Relaxed structures from a DFT study of Si at the coincidence interface of Cu(111) with O-terminated α-quartz SiO2(0001)

They can include metastable forms and reference structures, such as a clean host or a free molecule. Learned potentials proposed many of the starting structures, and made any amorphous part.

A periodic cell (Cu86O36Si16), relaxed in r2SCAN with the first 21 atoms held:
138
Lattice="7.585 4.3792 0 -7.585 4.3792 0 0.9284 1.6236 25.1475" pbc="T T T"
Si -5.202 5.273 21.644
Si -0.145 5.273 21.644
Si 4.911 5.273 21.644
O -0.626 3.957 22.442
O 4.431 3.957 22.442
O 1.903 8.336 22.442
O -5.014 6.44 22.781
O 0.042 6.44 22.781
O 5.099 6.44 22.781
Cu -2.304 3.803 23.806
Cu 2.752 3.803 23.806
Cu 0.224 8.182 23.806
Cu 0.218 3.717 24.172
Cu -6.228 5.935 24.248
Cu -3.625 5.899 24.156
Cu -1.172 5.935 24.248
Cu 1.432 5.899 24.156
Cu 3.885 5.936 24.248
Cu 6.489 5.899 24.156
Cu -2.31 8.096 24.172
Cu 2.747 8.097 24.172
Cu -2.051 1.406 0.998
Cu 0.507 1.425 1.011
Cu -3.323 3.564 0.981
Cu 1.734 3.565 0.981
Cu -4.579 5.785 0.997
Cu -2.02 5.804 1.012
Cu 0.478 5.785 0.999
Cu 3.035 5.802 1.015
Cu -0.793 7.945 0.98
Cu -5.83 3.578 1.065
Cu -0.775 3.578 1.066
Cu 4.283 3.579 1.063
Cu -2.058 2.862 3.071
Cu 0.49 2.866 3.092
Cu 3.001 2.866 3.068
Cu -5.833 5.061 3.066
Cu -3.308 5.052 3.053
Cu -0.779 5.059 3.071
Cu 1.744 5.052 3.058
Cu 4.277 5.059 3.071
Cu 6.805 5.054 3.054
Cu -2.035 7.246 3.087
Cu 0.474 7.245 3.069
Cu 3.019 7.244 3.092
Cu -0.792 2.137 5.124
Cu 1.751 2.143 5.134
Cu -4.571 4.335 5.128
Cu -2.051 4.323 5.118
Cu 0.475 4.331 5.139
Cu 3 4.334 5.119
Cu 5.54 4.337 5.128
Cu -3.313 6.52 5.11
Cu -0.776 6.518 5.133
Cu 1.737 6.517 5.123
Cu 4.271 6.514 5.145
Cu 0.487 8.715 5.115
Cu -2.047 5.781 7.148
Cu 0.481 1.422 7.167
Cu -3.31 3.593 7.202
Cu -0.8 3.592 7.191
Cu 1.735 3.612 7.203
Cu 4.26 3.612 7.151
Cu -4.565 5.803 7.186
Cu 0.478 5.783 7.21
Cu 2.989 5.789 7.19
Cu 5.526 5.797 7.21
Cu -0.764 7.994 7.169
Cu 1.751 7.983 7.169
Cu -2.048 7.26 9.132
Cu 0.451 2.879 9.24
Cu 3.005 2.91 9.238
Cu -0.819 5.05 9.237
Cu -5.85 5.069 9.19
Cu -3.295 5.06 9.23
Cu 4.232 5.055 9.238
Cu 6.802 5.095 9.235
Cu 0.506 7.247 9.238
Cu 2.993 7.239 9.243
Cu -2.037 2.876 9.331
Cu 1.747 5.086 9.329
Cu 1.737 2.114 11.181
Cu 0.43 4.346 11.239
Cu -4.621 4.359 11.177
Cu 5.502 4.357 11.173
Cu -3.311 6.541 11.198
Cu -0.787 6.512 11.179
Cu 4.248 6.494 11.247
Cu 0.474 8.709 11.234
Cu -2.079 4.35 11.398
Cu 2.984 4.299 11.437
Cu -0.782 2.127 11.482
Cu 1.728 6.546 11.505
Si -1.422 7.665 13.022
Cu 1.111 3.179 13.311
O -2.578 4.43 13.346
Cu 3.537 7.733 13.324
O 2.689 4.085 13.449
O -0.406 2.168 13.547
O 2.097 6.642 13.587
O -0.209 8.312 13.881
O -2.506 6.997 14.035
Si 2.583 5.354 14.451
Si 7.538 5.382 14.606
Si -2.419 5.456 14.576
O -6.103 5.606 15.106
O 4.045 5.709 15.092
O -0.933 5.362 15.167
O 1.582 4.978 15.683
O -3.567 5.143 15.666
O 6.553 5.318 15.872
Si -5.037 5.355 16.31
Si 0.134 5.22 16.363
Si 5.022 5.445 16.361
O 4.56 4.085 17.089
O 2.086 8.407 17.09
O -0.345 3.935 17.209
O 2.617 2.259 17.277
O 0.175 6.563 17.259
O 5.024 6.722 17.344
Si -1.519 3.304 18.134
Si 3.528 3.329 18.081
Si 1.037 7.663 18.079
O 2.525 4.415 18.717
O -2.452 4.48 18.714
O 0.024 8.746 18.715
O 1.897 6.935 19.229
O -3.184 6.962 19.214
O -0.737 2.478 19.271
Si 2.387 5.539 19.874
Si 7.427 5.482 19.883
Si -2.665 5.581 19.876
O 3.833 5.768 20.544
O -6.3 5.754 20.55
O -1.233 5.813 20.573
O -3.769 5.04 20.917
O 1.288 5.021 20.931
O 6.348 4.959 20.957

A periodic cell (Cu87O36Si16), relaxed in r2SCAN with the first 21 atoms held:
139
Lattice="7.585 4.3792 0 -7.585 4.3792 0 0.9284 1.6236 25.1475" pbc="T T T"
Si -5.202 5.273 21.644
Si -0.145 5.273 21.644
Si 4.911 5.273 21.644
O -0.626 3.957 22.442
O 4.431 3.957 22.442
O 1.903 8.336 22.442
O -5.014 6.44 22.781
O 0.042 6.44 22.781
O 5.099 6.44 22.781
Cu -2.304 3.803 23.806
Cu 2.752 3.803 23.806
Cu 0.224 8.182 23.806
Cu 0.218 3.717 24.172
Cu -6.228 5.935 24.248
Cu -3.625 5.899 24.156
Cu -1.172 5.935 24.248
Cu 1.432 5.899 24.156
Cu 3.885 5.936 24.248
Cu 6.489 5.899 24.156
Cu -2.31 8.096 24.172
Cu 2.747 8.097 24.172
Cu -2.03 1.424 0.992
Cu 0.534 1.445 1
Cu -3.304 3.583 0.984
Cu 1.751 3.586 0.983
Cu -4.557 5.801 0.995
Cu -1.998 5.823 0.998
Cu 0.497 5.803 0.995
Cu 3.057 5.82 1
Cu -0.777 7.962 0.982
Cu -5.811 3.595 1.059
Cu -0.755 3.595 1.06
Cu 4.303 3.595 1.056
Cu -0.737 0.709 3.042
Cu -3.268 5.081 3.046
Cu 1.783 5.087 3.046
Cu -4.529 2.892 3.08
Cu -2.016 2.893 3.065
Cu 0.53 2.9 3.081
Cu 3.037 2.896 3.055
Cu -5.795 5.09 3.059
Cu -0.746 5.092 3.054
Cu 4.315 5.09 3.051
Cu -2 7.275 3.076
Cu 0.509 7.278 3.063
Cu -0.721 2.186 5.112
Cu 1.805 2.184 5.121
Cu -4.516 4.365 5.114
Cu -1.993 4.366 5.113
Cu 0.523 4.386 5.111
Cu 3.056 4.378 5.093
Cu 5.601 4.383 5.099
Cu -3.267 6.557 5.094
Cu -0.731 6.566 5.119
Cu 1.786 6.566 5.11
Cu 4.334 6.556 5.12
Cu 0.542 8.76 5.113
Cu 1.792 3.676 7.148
Cu 4.34 3.665 7.106
Cu -1.99 5.838 7.136
Cu 3.063 5.857 7.137
Cu 0.568 1.476 7.178
Cu -3.231 3.638 7.189
Cu -0.712 3.651 7.184
Cu -4.508 5.824 7.162
Cu 0.532 5.867 7.187
Cu 5.635 5.855 7.169
Cu 1.818 8.044 7.179
Cu -0.693 8.055 7.163
Cu 3.075 2.94 9.115
Cu 4.344 5.154 9.116
Cu -1.964 7.336 9.116
Cu -3.224 5.116 9.225
Cu -0.743 5.117 9.197
Cu 1.811 5.168 9.206
Cu 3.071 7.319 9.227
Cu -1.929 2.948 9.296
Cu 0.573 2.929 9.255
Cu -5.779 5.138 9.279
Cu 6.931 5.161 9.258
Cu 0.592 7.355 9.272
Cu 3.113 4.43 11.134
Cu 5.573 4.479 11.086
Cu -3.177 6.649 11.14
Cu -0.7 6.559 11.127
Cu -4.52 4.43 11.217
Cu 0.553 4.439 11.161
Cu 4.353 6.592 11.179
Cu 1.887 2.219 11.325
Cu -0.69 2.233 11.448
Cu -1.976 4.437 11.432
Cu 1.842 6.575 11.427
Cu 0.529 8.749 11.47
Si 3.344 2.998 13.024
Cu -1.709 7.62 13.021
Cu 0.719 3.314 13.287
Cu 3.636 7.639 13.293
O -2.515 4.397 13.43
O -0.01 8.373 13.44
O 2.163 6.556 13.496
O -0.688 2.161 13.597
O 2.405 3.981 13.995
O -3.24 6.844 14.245
Si 7.451 5.261 14.429
Si -2.67 5.365 14.695
Si 2.441 5.493 14.656
O -6.252 5.608 15.104
O 3.919 5.743 15.248
O -1.241 5.703 15.334
O 6.415 4.916 15.642
O -3.772 4.795 15.73
O 1.325 5.371 15.798
Si -5.238 5.215 16.31
Si 5.012 5.253 16.352
Si -0.141 5.358 16.461
O 4.451 3.908 17.031
O 1.795 8.264 17.019
O -0.503 3.908 17.059
O -5.062 6.478 17.305
O 5.18 6.456 17.407
O -0.148 6.502 17.587
Si -1.523 3.222 18.124
Si 3.447 3.192 18.078
Si 0.883 7.601 18.176
O -2.51 4.347 18.72
O 2.496 4.323 18.729
O -0.022 8.768 18.802
O -3.224 6.848 19.188
O 1.886 6.881 19.213
O -0.629 2.557 19.282
Si -2.676 5.487 19.866
Si 2.384 5.483 19.862
Si 7.447 5.542 19.923
O 3.842 5.725 20.511
O -6.263 5.788 20.544
O -1.236 5.756 20.542
O -3.764 4.988 20.942
O 1.295 5.009 20.946
O 6.373 5.027 20.997

A periodic cell (Cu87O36Si16), relaxed in r2SCAN with the first 21 atoms held:
139
Lattice="7.585 4.3792 0 -7.585 4.3792 0 0.9284 1.6236 25.1475" pbc="T T T"
Si -5.202 5.273 21.644
Si -0.145 5.273 21.644
Si 4.911 5.273 21.644
O -0.626 3.957 22.442
O 4.431 3.957 22.442
O 1.903 8.336 22.442
O -5.014 6.44 22.781
O 0.042 6.44 22.781
O 5.099 6.44 22.781
Cu -2.304 3.803 23.806
Cu 2.752 3.803 23.806
Cu 0.224 8.182 23.806
Cu 0.218 3.717 24.172
Cu -6.228 5.935 24.248
Cu -3.625 5.899 24.156
Cu -1.172 5.935 24.248
Cu 1.432 5.899 24.156
Cu 3.885 5.936 24.248
Cu 6.489 5.899 24.156
Cu -2.31 8.096 24.172
Cu 2.747 8.097 24.172
Cu -2.074 1.394 0.991
Cu 0.487 1.408 1.012
Cu 1.717 3.549 0.972
Cu -3.34 3.551 0.972
Cu -4.599 5.772 0.992
Cu -2.043 5.789 1.014
Cu 0.456 5.77 0.987
Cu 3.013 5.793 1.01
Cu -0.814 7.929 0.969
Cu -5.848 3.564 1.058
Cu -0.793 3.562 1.058
Cu 4.263 3.566 1.058
Cu 1.706 5.024 3.038
Cu 6.761 5.024 3.037
Cu 0.428 7.218 3.044
Cu -2.095 2.841 3.059
Cu 0.454 2.833 3.079
Cu 2.964 2.84 3.061
Cu -5.872 5.031 3.059
Cu -3.347 5.027 3.05
Cu -0.818 5.03 3.057
Cu 4.231 5.04 3.055
Cu -2.082 7.222 3.079
Cu 2.982 7.224 3.08
Cu -0.85 2.095 5.099
Cu 1.698 2.091 5.126
Cu -4.624 4.303 5.126
Cu -2.104 4.292 5.117
Cu 0.424 4.28 5.104
Cu 2.941 4.296 5.105
Cu 5.46 4.309 5.101
Cu -3.374 6.483 5.115
Cu -0.848 6.477 5.106
Cu 1.673 6.484 5.078
Cu 4.213 6.494 5.126
Cu 0.415 8.671 5.088
Cu 0.402 1.356 7.139
Cu 0.394 5.718 7.122
Cu 2.905 5.761 7.127
Cu -0.895 7.949 7.116
Cu 1.667 7.944 7.114
Cu -0.86 3.533 7.16
Cu 1.675 3.529 7.176
Cu -3.372 3.577 7.213
Cu 4.173 3.56 7.159
Cu -4.63 5.75 7.226
Cu -2.135 5.739 7.167
Cu 5.438 5.767 7.182
Cu 0.353 7.192 9.069
Cu 0.376 2.77 9.211
Cu -5.941 4.993 9.189
Cu -0.914 4.972 9.175
Cu 1.634 4.98 9.177
Cu 4.096 5.032 9.163
Cu 6.685 5.036 9.177
Cu -2.18 7.191 9.176
Cu 2.889 7.232 9.17
Cu -2.124 2.834 9.312
Cu 2.941 2.828 9.332
Cu -3.408 5.027 9.402
Cu 0.316 4.233 11.141
Cu 5.33 4.336 11.072
Cu -0.902 6.399 11.101
Cu 1.545 6.434 11.109
Cu 0.27 8.599 11.139
Cu 1.627 2.022 11.218
Cu 4.098 6.459 11.173
Cu -2.173 4.248 11.445
Cu -4.788 4.266 11.359
Cu 2.832 4.3 11.383
Cu -0.909 2.017 11.471
Cu -3.402 6.52 11.546
Si 1.363 7.732 13.001
Cu -1.334 7.751 12.991
Cu 0.972 3.239 13.277
Cu 3.955 7.599 13.34
O 2.446 4.328 13.382
O -0.421 2.052 13.538
O -2.128 4.276 13.484
O -2.899 6.821 13.575
O 2.305 6.874 14.088
O 0.282 8.306 14.133
Si -2.455 5.54 14.447
Si 2.535 5.326 14.623
Si 7.626 5.449 14.715
O 4.016 5.451 15.234
O 1.472 1.554 15.288
O -1.08 5.876 15.252
O -3.614 5.109 15.528
O 1.401 4.995 15.711
O 6.551 5.234 15.875
Si -4.983 5.4 16.333
Si -0.037 5.369 16.37
Si 5.061 5.342 16.463
O -0.58 4.014 17.049
O 2.063 8.418 17.019
O 4.714 4.004 17.271
O -4.808 6.575 17.408
O 0.164 6.579 17.406
O 4.999 6.661 17.384
Si -1.591 3.335 18.115
Si 1.068 7.722 18.101
Si 3.59 3.326 18.213
O -2.532 4.496 18.719
O 2.551 4.459 18.703
O 0.074 8.836 18.707
O -0.689 2.57 19.216
O 1.96 7.01 19.24
O -3.212 7 19.422
Si -2.684 5.562 19.93
Si 2.394 5.584 19.868
Si 7.443 5.567 19.869
O -6.286 5.807 20.558
O -1.23 5.78 20.566
O 3.834 5.781 20.552
O 6.346 5.028 20.918
O 1.282 5.055 20.903
O -3.763 4.974 20.964

A periodic cell (Cu86O36Si16), relaxed in r2SCAN with the first 21 atoms held:
138
Lattice="7.585 4.3792 0 -7.585 4.3792 0 0.9284 1.6236 25.1475" pbc="T T T"
Si -5.202 5.273 21.644
Si -0.145 5.273 21.644
Si 4.911 5.273 21.644
O -0.626 3.957 22.442
O 4.431 3.957 22.442
O 1.903 8.336 22.442
O -5.014 6.44 22.781
O 0.042 6.44 22.781
O 5.099 6.44 22.781
Cu -2.304 3.803 23.806
Cu 2.752 3.803 23.806
Cu 0.224 8.182 23.806
Cu 0.218 3.717 24.172
Cu -6.228 5.935 24.248
Cu -3.625 5.899 24.156
Cu -1.172 5.935 24.248
Cu 1.432 5.899 24.156
Cu 3.885 5.936 24.248
Cu 6.489 5.899 24.156
Cu -2.31 8.096 24.172
Cu 2.747 8.097 24.172
Cu -2.053 1.418 1.005
Cu 0.504 1.434 1.02
Cu -3.324 3.578 0.992
Cu 1.732 3.579 0.991
Cu -4.581 5.796 1.006
Cu -2.023 5.814 1.02
Cu 0.477 5.796 1.006
Cu 3.035 5.814 1.02
Cu -0.794 7.959 0.991
Cu -5.831 3.589 1.075
Cu -0.775 3.59 1.074
Cu 4.282 3.589 1.074
Cu -2.059 2.887 3.087
Cu 0.487 2.888 3.107
Cu 2.997 2.886 3.086
Cu -5.84 5.081 3.083
Cu -3.314 5.074 3.073
Cu -0.782 5.083 3.086
Cu 1.744 5.074 3.073
Cu 4.276 5.08 3.086
Cu 6.8 5.075 3.073
Cu -2.038 7.268 3.107
Cu 0.468 7.265 3.087
Cu 3.017 7.265 3.109
Cu -0.798 2.171 5.144
Cu -2.058 4.364 5.141
Cu 3 4.364 5.14
Cu 1.729 6.55 5.144
Cu -3.321 6.553 5.136
Cu 0.468 8.742 5.145
Cu 1.737 2.17 5.162
Cu -4.587 4.365 5.156
Cu 0.473 4.367 5.156
Cu 5.533 4.367 5.163
Cu -0.787 6.554 5.171
Cu 4.27 6.55 5.163
Cu 0.458 1.455 7.202
Cu -0.803 3.645 7.199
Cu 1.745 3.649 7.222
Cu 4.255 3.645 7.202
Cu -3.316 3.651 7.224
Cu -4.566 5.847 7.214
Cu -2.063 5.83 7.201
Cu 0.47 5.829 7.245
Cu 2.993 5.83 7.196
Cu 5.525 5.837 7.248
Cu 1.725 8.016 7.202
Cu -0.788 8.028 7.252
Cu 0.45 2.937 9.228
Cu -5.851 5.122 9.187
Cu -2.104 7.287 9.239
Cu 2.986 7.297 9.232
Cu -2.053 2.932 9.32
Cu 2.997 2.93 9.342
Cu -3.331 5.125 9.339
Cu -0.846 5.103 9.261
Cu 1.74 5.134 9.32
Cu 4.219 5.097 9.255
Cu 6.815 5.135 9.333
Cu 0.488 7.315 9.332
Cu 1.636 2.1 11.228
Cu -4.734 4.388 11.234
Cu 0.39 4.395 11.209
Cu 5.483 4.394 11.212
Cu 4.199 6.537 11.216
Cu -0.832 6.579 11.227
Cu -2.123 4.368 11.421
Cu 2.933 4.367 11.416
Cu -0.83 2.177 11.455
Cu -3.369 6.579 11.479
Cu 1.656 6.613 11.488
Si 0.397 8.741 11.593
Cu 1.021 3.304 13.298
Cu -1.566 7.665 13.345
Cu 3.536 7.66 13.31
O 0.042 8.622 13.334
O -2.472 4.176 13.402
O 2.59 4.212 13.393
O -0.522 2.378 13.583
O -3.096 6.708 13.561
O 1.979 6.752 13.583
Si -2.651 5.414 14.423
Si 2.405 5.44 14.427
Si 7.469 5.469 14.443
O -6.29 5.695 15.186
O -1.236 5.759 15.156
O 3.816 5.752 15.177
O -3.757 5.02 15.547
O 1.284 5.036 15.53
O 6.324 4.976 15.472
Si -5.167 5.286 16.285
Si -0.131 5.317 16.257
Si 4.928 5.29 16.253
O -0.598 3.945 16.959
O 4.463 3.922 16.959
O 1.958 8.297 16.992
O -5.029 6.5 17.331
O 0.027 6.514 17.323
O 5.136 6.479 17.313
Si -1.543 3.218 18.055
Si 3.504 3.213 18.058
Si 0.972 7.594 18.069
O -2.513 4.313 18.731
O 2.557 4.327 18.733
O 0.022 8.716 18.726
O -0.601 2.499 19.144
O -3.139 6.857 19.136
O 1.894 6.858 19.161
Si -2.663 5.484 19.847
Si 7.451 5.5 19.849
Si 2.391 5.486 19.858
O -1.228 5.745 20.532
O -6.286 5.753 20.539
O 3.824 5.754 20.541
O -3.771 5.022 20.919
O 1.288 5.01 20.928
O 6.34 5.029 20.914

A periodic cell (Cu86O36Si16), relaxed in r2SCAN with the first 21 atoms held:
138
Lattice="7.585 4.3792 0 -7.585 4.3792 0 0.9284 1.6236 25.1475" pbc="T T T"
Si -5.202 5.273 21.644
Si -0.145 5.273 21.644
Si 4.911 5.273 21.644
O -0.626 3.957 22.442
O 4.431 3.957 22.442
O 1.903 8.336 22.442
O -5.014 6.44 22.781
O 0.042 6.44 22.781
O 5.099 6.44 22.781
Cu -2.304 3.803 23.806
Cu 2.752 3.803 23.806
Cu 0.224 8.182 23.806
Cu 0.218 3.717 24.172
Cu -6.228 5.935 24.248
Cu -3.625 5.899 24.156
Cu -1.172 5.935 24.248
Cu 1.432 5.899 24.156
Cu 3.885 5.936 24.248
Cu 6.489 5.899 24.156
Cu -2.31 8.096 24.172
Cu 2.747 8.097 24.172
Cu -2.043 1.397 1.009
Cu 0.51 1.416 1.02
Cu -3.318 3.557 0.985
Cu 1.738 3.558 0.985
Cu -4.574 5.775 1.008
Cu -2.017 5.795 1.022
Cu 0.484 5.776 1.007
Cu 3.04 5.795 1.022
Cu -0.79 7.937 0.985
Cu -5.825 3.571 1.075
Cu -0.77 3.569 1.071
Cu 4.288 3.57 1.073
Cu -2.047 2.849 3.083
Cu 3.011 2.85 3.083
Cu 0.501 2.85 3.102
Cu -5.828 5.045 3.082
Cu -3.3 5.035 3.07
Cu -0.769 5.043 3.082
Cu 1.758 5.035 3.07
Cu 4.289 5.044 3.086
Cu 6.815 5.033 3.071
Cu -2.026 7.231 3.107
Cu 0.482 7.227 3.084
Cu 3.032 7.229 3.106
Cu -0.778 2.115 5.135
Cu -4.567 4.314 5.148
Cu -2.038 4.308 5.141
Cu 3.023 4.309 5.14
Cu -3.304 6.496 5.138
Cu 1.753 6.494 5.138
Cu 0.491 8.685 5.141
Cu 1.76 2.118 5.157
Cu 0.494 4.311 5.151
Cu 5.553 4.314 5.161
Cu -0.767 6.493 5.157
Cu 4.292 6.496 5.168
Cu 0.496 1.375 7.188
Cu -3.304 3.586 7.219
Cu -0.775 3.573 7.188
Cu 1.779 3.582 7.217
Cu 4.289 3.57 7.2
Cu -4.555 5.769 7.231
Cu -2.038 5.765 7.2
Cu 0.505 5.759 7.231
Cu 3.021 5.76 7.202
Cu 5.559 5.764 7.246
Cu -0.758 7.94 7.222
Cu 1.759 7.941 7.2
Cu 0.486 2.833 9.191
Cu -5.835 5 9.232
Cu -0.793 5.025 9.237
Cu 3.039 2.848 9.325
Cu -2.026 2.861 9.278
Cu -3.279 5.046 9.32
Cu 1.774 5.035 9.331
Cu 4.252 5.006 9.258
Cu 6.842 5.031 9.284
Cu -2.048 7.219 9.259
Cu 0.52 7.216 9.318
Cu 3.019 7.201 9.26
Cu 1.669 2.054 11.192
Cu 0.414 4.23 11.213
Cu -4.612 4.304 11.217
Cu 5.538 4.345 11.24
Cu -0.789 6.426 11.213
Cu 4.319 6.442 11.241
Cu -3.314 6.476 11.422
Cu 1.741 6.476 11.429
Cu 0.432 8.667 11.432
Cu -2.051 4.217 11.456
Cu 2.983 4.262 11.456
Si -0.803 2.091 11.635
Cu 1.145 3.176 13.333
Cu -1.451 7.545 13.301
Cu 3.619 7.581 13.309
O -0.476 2.202 13.382
O -3.021 6.625 13.427
O 2.051 6.66 13.436
O -2.388 4.085 13.525
O 2.685 4.124 13.495
O 0.114 8.444 13.528
Si 7.43 5.347 14.444
Si -2.684 5.395 14.419
Si 2.375 5.414 14.413
O 1.167 1.467 15.234
O -1.372 5.821 15.28
O 3.68 5.826 15.293
O -3.904 5.073 15.436
O 1.149 5.06 15.414
O 6.215 5.116 15.464
Si -5.254 5.349 16.264
Si -0.192 5.326 16.27
Si 4.849 5.345 16.297
O 1.875 8.339 16.938
O -0.618 3.928 16.952
O 4.449 3.938 16.967
O -5.036 6.512 17.349
O 0.044 6.483 17.362
O 5.073 6.501 17.388
Si -1.557 3.231 18.076
Si 3.493 3.232 18.07
Si 0.966 7.609 18.065
O -2.502 4.356 18.732
O 2.543 4.356 18.723
O 0.008 8.718 18.734
O 1.932 6.902 19.143
O -0.605 2.51 19.156
O -3.155 6.887 19.16
Si 2.393 5.518 19.848
Si -2.666 5.512 19.859
Si 7.448 5.505 19.854
O -6.286 5.755 20.538
O -1.234 5.767 20.547
O 3.826 5.759 20.541
O -3.771 5.026 20.922
O 1.282 5.04 20.908
O 6.342 5.03 20.92

A periodic cell (Cu86O36Si16), relaxed in r2SCAN with the first 21 atoms held:
138
Lattice="7.585 4.3792 0 -7.585 4.3792 0 0.9284 1.6236 25.1475" pbc="T T T"
Si -5.202 5.273 21.644
Si -0.145 5.273 21.644
Si 4.911 5.273 21.644
O -0.626 3.957 22.442
O 4.431 3.957 22.442
O 1.903 8.336 22.442
O -5.014 6.44 22.781
O 0.042 6.44 22.781
O 5.099 6.44 22.781
Cu -2.304 3.803 23.806
Cu 2.752 3.803 23.806
Cu 0.224 8.182 23.806
Cu 0.218 3.717 24.172
Cu -6.228 5.935 24.248
Cu -3.625 5.899 24.156
Cu -1.172 5.935 24.248
Cu 1.432 5.899 24.156
Cu 3.885 5.936 24.248
Cu 6.489 5.899 24.156
Cu -2.31 8.096 24.172
Cu 2.747 8.097 24.172
Cu -2.051 1.408 1.007
Cu 0.506 1.425 1.021
Cu -3.323 3.568 0.99
Cu 1.734 3.568 0.989
Cu -4.58 5.786 1.009
Cu -2.024 5.804 1.022
Cu 0.477 5.787 1.007
Cu 3.033 5.805 1.022
Cu -0.795 7.948 0.991
Cu -5.831 3.58 1.075
Cu -0.774 3.579 1.074
Cu 4.282 3.579 1.075
Cu -2.059 2.868 3.087
Cu 0.489 2.868 3.11
Cu 2.995 2.868 3.09
Cu -5.84 5.063 3.087
Cu -3.316 5.055 3.077
Cu -0.783 5.063 3.081
Cu 1.743 5.057 3.073
Cu 4.274 5.064 3.081
Cu 6.802 5.056 3.076
Cu -2.043 7.248 3.11
Cu 0.469 7.249 3.089
Cu 3.015 7.252 3.111
Cu -0.795 2.144 5.149
Cu -2.056 4.337 5.14
Cu 2.999 4.34 5.139
Cu 1.731 6.526 5.149
Cu 1.739 2.143 5.175
Cu -4.588 4.342 5.17
Cu 0.472 4.343 5.151
Cu 5.527 4.341 5.154
Cu -3.33 6.522 5.151
Cu -0.789 6.524 5.16
Cu 4.27 6.524 5.159
Cu 0.471 8.717 5.152
Cu 0.467 1.414 7.218
Cu -3.299 3.606 7.216
Cu -0.794 3.609 7.201
Cu 1.742 3.633 7.215
Cu 4.255 3.609 7.202
Cu -2.064 5.795 7.202
Cu 0.472 5.803 7.239
Cu 2.999 5.802 7.201
Cu 5.532 5.801 7.239
Cu -0.804 7.984 7.22
Cu 1.725 7.991 7.221
Cu -4.59 5.799 7.267
Cu 0.462 2.874 9.238
Cu -2.077 7.256 9.245
Cu 2.982 7.267 9.24
Cu -2.035 2.888 9.327
Cu 3.017 2.891 9.324
Si -5.888 5.051 9.28
Cu -3.309 5.091 9.323
Cu -0.823 5.059 9.257
Cu 1.749 5.096 9.321
Cu 4.233 5.063 9.257
Cu 6.82 5.09 9.325
Cu 0.494 7.282 9.329
Cu 1.7 2.111 11.209
Cu 0.414 4.348 11.215
Cu -4.647 4.353 11.211
Cu 5.473 4.355 11.216
Cu -0.828 6.494 11.218
Cu 4.225 6.497 11.217
Cu -2.108 4.325 11.432
Cu 2.955 4.319 11.429
Cu 0.429 8.704 11.441
Cu -0.833 2.166 11.482
Cu -3.334 6.545 11.484
Cu 1.707 6.52 11.483
Cu 1.067 3.243 13.302
Cu -1.486 7.626 13.308
Cu 3.57 7.636 13.306
O -2.44 4.15 13.424
O 2.626 4.16 13.42
O 0.084 8.534 13.412
O -0.488 2.318 13.502
O -3.036 6.692 13.513
O 2.021 6.7 13.507
Si -2.641 5.41 14.418
Si 2.416 5.418 14.414
Si 7.475 5.412 14.411
O -6.307 5.754 15.183
O -1.252 5.762 15.185
O 3.801 5.774 15.186
O -3.785 5.04 15.506
O 1.269 5.042 15.496
O 6.322 5.048 15.491
Si -5.183 5.316 16.265
Si -0.127 5.318 16.262
Si 4.927 5.322 16.259
O -0.582 3.944 16.968
O 4.471 3.947 16.962
O 1.946 8.323 16.973
O -5.012 6.515 17.325
O 0.049 6.511 17.327
O 5.106 6.511 17.328
Si -1.544 3.23 18.059
Si 3.511 3.232 18.056
Si 0.981 7.609 18.061
O -2.502 4.341 18.727
O 2.555 4.343 18.727
O 0.023 8.72 18.728
O -3.14 6.88 19.146
O -0.612 2.501 19.152
O 1.912 6.88 19.155
Si -2.664 5.503 19.849
Si 2.392 5.501 19.851
Si 7.448 5.501 19.851
O -6.29 5.756 20.544
O -1.233 5.758 20.544
O 3.823 5.757 20.544
O -3.772 5.028 20.916
O 1.285 5.024 20.918
O 6.341 5.026 20.918
